Relaxed structures from a DFT study of the reaction CHCCHC* → 2 CHC* on Ru(0001) precovered with 3.9 O per nm²

They can include metastable forms and reference structures, such as a clean host or a free molecule. Learned potentials proposed many of the starting structures, and made any amorphous part.

A slab (O4Ru64), relaxed in rev-vdW-DF2 with the first 32 atoms held:
68
Lattice="10.8425 0 0 -5.4212 9.3898 0 0 0 22.5" pbc="T T F"
Ru 0 1.565 6
Ru 2.711 1.565 6
Ru 5.421 1.565 6
Ru 8.132 1.565 6
Ru -1.355 3.912 6
Ru 1.355 3.912 6
Ru 4.066 3.912 6
Ru 6.777 3.912 6
Ru -2.711 6.26 6
Ru 0 6.26 6
Ru 2.711 6.26 6
Ru 5.421 6.26 6
Ru -4.066 8.607 6
Ru -1.355 8.607 6
Ru 1.355 8.607 6
Ru 4.066 8.607 6
Ru 1.355 0.783 8.138
Ru 4.066 0.783 8.138
Ru 6.777 0.783 8.138
Ru 9.487 0.783 8.138
Ru 0 3.13 8.138
Ru 2.711 3.13 8.138
Ru 5.421 3.13 8.138
Ru 8.132 3.13 8.138
Ru -1.355 5.477 8.138
Ru 1.355 5.477 8.138
Ru 4.066 5.477 8.138
Ru 6.777 5.477 8.138
Ru -2.711 7.825 8.138
Ru 0 7.825 8.138
Ru 2.711 7.825 8.138
Ru 5.421 7.825 8.138
Ru -1.351 8.602 10.234
Ru 4.081 8.603 10.249
Ru -0.015 1.571 10.268
Ru 2.727 1.565 10.276
Ru 5.399 1.564 10.29
Ru 8.157 1.574 10.293
Ru -1.354 3.895 10.271
Ru 1.364 3.91 10.275
Ru 4.07 3.903 10.281
Ru 6.787 3.916 10.25
Ru -2.731 6.265 10.3
Ru 0.014 6.266 10.277
Ru 2.704 6.263 10.28
Ru 5.439 6.266 10.261
Ru -4.07 8.589 10.301
Ru 1.346 8.588 10.292
Ru 1.343 0.81 12.308
Ru 6.775 0.784 12.304
Ru -0.019 3.121 12.33
Ru 2.746 3.122 12.339
Ru -1.338 5.452 12.309
Ru 1.367 5.499 12.337
Ru 4.048 0.871 12.395
Ru 9.486 0.873 12.388
Ru 5.355 3.058 12.385
Ru 8.22 3.08 12.388
Ru 3.994 5.435 12.395
Ru 6.799 5.518 12.448
Ru -2.752 7.8 12.386
Ru 0.074 7.765 12.393
Ru 2.617 7.809 12.383
Ru 5.472 7.822 12.446
O -1.341 8.61 13.533
O 6.8 3.805 13.551
O 5.32 6.195 13.643
O 3.994 8.669 13.555
